Relaxed point defects in YHfN2 (R-3m)

Each is one defect in a periodic cell, named by the atoms that it adds and removes. Nearby atoms may have rearranged, and its site needn't be the most stable one. Unless it was free, the lattice is the bulk crystal's, which may come from another functional.

One N vacancy (Hf16N31Y16), relaxed in r2SCAN:
63
Lattice="6.5938 -3.8069 -5.4715 0 7.6138 -5.4715 6.5938 3.8069 5.4715" pbc="T T T"
Y 6.594 3.807 -10.91
N 6.594 1.897 -9.436
N 4.94 4.762 -9.436
N 8.247 4.762 -9.436
Hf 6.594 0.025 -8.199
Hf 3.318 5.698 -8.199
Hf 9.869 5.698 -8.199
Y 3.32 1.917 -5.482
Y 9.868 1.917 -5.482
Y 6.594 7.587 -5.482
Y 6.594 1.865 -5.435
Y 4.912 4.778 -5.435
Y 8.276 4.778 -5.435
N 3.288 0.006 -3.972
N 6.594 -0.004 -3.971
N 9.899 0.006 -3.972
N 1.649 2.845 -3.972
N 11.538 2.845 -3.972
N 4.947 2.856 -3.955
N 8.241 2.856 -3.955
N 3.293 5.713 -3.971
N 6.594 5.709 -3.955
N 9.894 5.713 -3.971
N 4.955 8.57 -3.972
N 8.233 8.57 -3.972
Hf 6.594 -1.831 -2.774
Hf 6.594 3.807 -2.751
Hf 1.711 6.626 -2.774
Hf 11.477 6.626 -2.774
Hf 1.65 0.953 -2.733
Hf 4.94 0.954 -2.736
Hf 8.248 0.954 -2.736
Hf 11.537 0.953 -2.733
Hf 3.296 3.801 -2.736
Hf 9.892 3.801 -2.736
Hf 4.95 6.666 -2.736
Hf 8.238 6.666 -2.736
Hf 6.594 9.515 -2.733
N 4.934 -0.945 -1.508
N 8.253 -0.945 -1.508
N 3.294 1.902 -1.502
N 6.594 1.905 -1.492
N 9.894 1.902 -1.502
N 1.649 4.746 -1.508
N 11.539 4.746 -1.508
N 4.947 4.758 -1.492
N 8.241 4.758 -1.492
N 3.308 7.62 -1.508
N 6.594 7.617 -1.502
N 9.879 7.62 -1.508
Y 3.296 0.002 -0.004
Y 9.892 0.002 -0.004
Y 1.65 2.853 -0.004
Y 4.94 2.852 -0.001
Y 8.248 2.852 -0.001
Y 11.538 2.853 -0.004
Y 6.594 5.717 -0.001
Y 4.948 8.565 -0.004
Y 8.24 8.565 -0.004
N 6.594 3.807 1.497
N 4.953 2.86 3.963
N 8.234 2.86 3.963
N 6.594 5.701 3.963
